Relaxed point defects in Hg5Te4Se (R3m)

Each is one defect in a periodic cell, named by the atoms that it adds and removes. Nearby atoms may have rearranged, and its site needn't be the most stable one. Unless it was free, the lattice is the bulk crystal's, which may come from another functional.

One Hg vacancy (Hg34Se7Te28), relaxed in r2SCAN+rVV10:
69
Lattice="9.1274 7.9046 0 -11.4092 3.9523 0 -22.8185 5.2697 18.6077" pbc="T T T"
Se 2.303 6.59 0.738
Se -4.561 10.538 0.748
Se -0.002 10.523 0.735
Se -4.564 2.649 0.754
Se 0.003 2.638 0.755
Se -6.848 6.584 0.767
Se -2.282 6.593 0.766
Hg -4.569 2.626 3.428
Hg -11.412 6.596 3.421
Hg -6.852 6.595 3.442
Hg -2.274 6.593 3.441
Hg 2.284 6.59 3.405
Hg -4.569 10.534 3.415
Hg 0.007 10.535 3.401
Te -13.684 5.264 4.428
Te -9.138 5.26 4.426
Te -4.563 5.269 4.417
Te -11.401 9.228 4.428
Te -6.849 9.228 4.431
Te -2.279 9.238 4.43
Te 2.28 9.219 4.428
Hg -9.304 5.183 7.249
Hg -13.537 5.169 7.252
Hg -15.975 9.223 7.252
Hg -11.41 9.192 7.279
Hg -6.817 9.239 7.283
Hg -2.267 9.412 7.254
Hg -9.155 13.195 7.279
Te -18.289 7.942 8.22
Te -13.703 7.863 8.22
Te -9.11 7.875 8.214
Te -4.517 7.918 8.22
Te -11.44 11.858 8.219
Te -6.831 11.887 8.219
Te -11.413 3.954 8.563
Hg -18.376 7.828 11.093
Hg -13.563 7.84 11.094
Hg -9.306 7.845 11.08
Hg -6.71 11.732 11.084
Hg -15.979 11.997 11.092
Hg -11.368 12.037 11.086
Te -11.425 6.222 11.852
Te -15.995 6.568 11.943
Te -20.841 6.78 11.856
Te -13.664 10.529 11.947
Te -18.261 10.568 11.944
Te -15.653 14.658 11.853
Te -9.128 10.536 11.96
Hg -20.513 6.569 14.602
Hg -22.826 10.566 14.597
Hg -16.005 14.471 14.595
Hg -15.925 6.562 14.753
Hg -18.299 10.503 14.755
Hg -13.703 10.59 14.759
Hg -20.541 14.489 14.789
Te -29.676 9.243 15.742
Te -20.578 9.202 15.748
Te -22.836 13.149 15.738
Te -18.232 13.17 15.739
Te -25.067 9.194 15.753
Te -15.976 9.217 15.753
Te -13.692 13.216 15.751
Hg -22.818 5.273 18.582
Hg -29.678 9.225 18.588
Hg -25.094 9.236 18.583
Hg -20.528 9.218 18.579
Hg -22.809 13.143 18.583
Hg -27.388 13.168 18.586
Hg -18.231 13.201 18.584
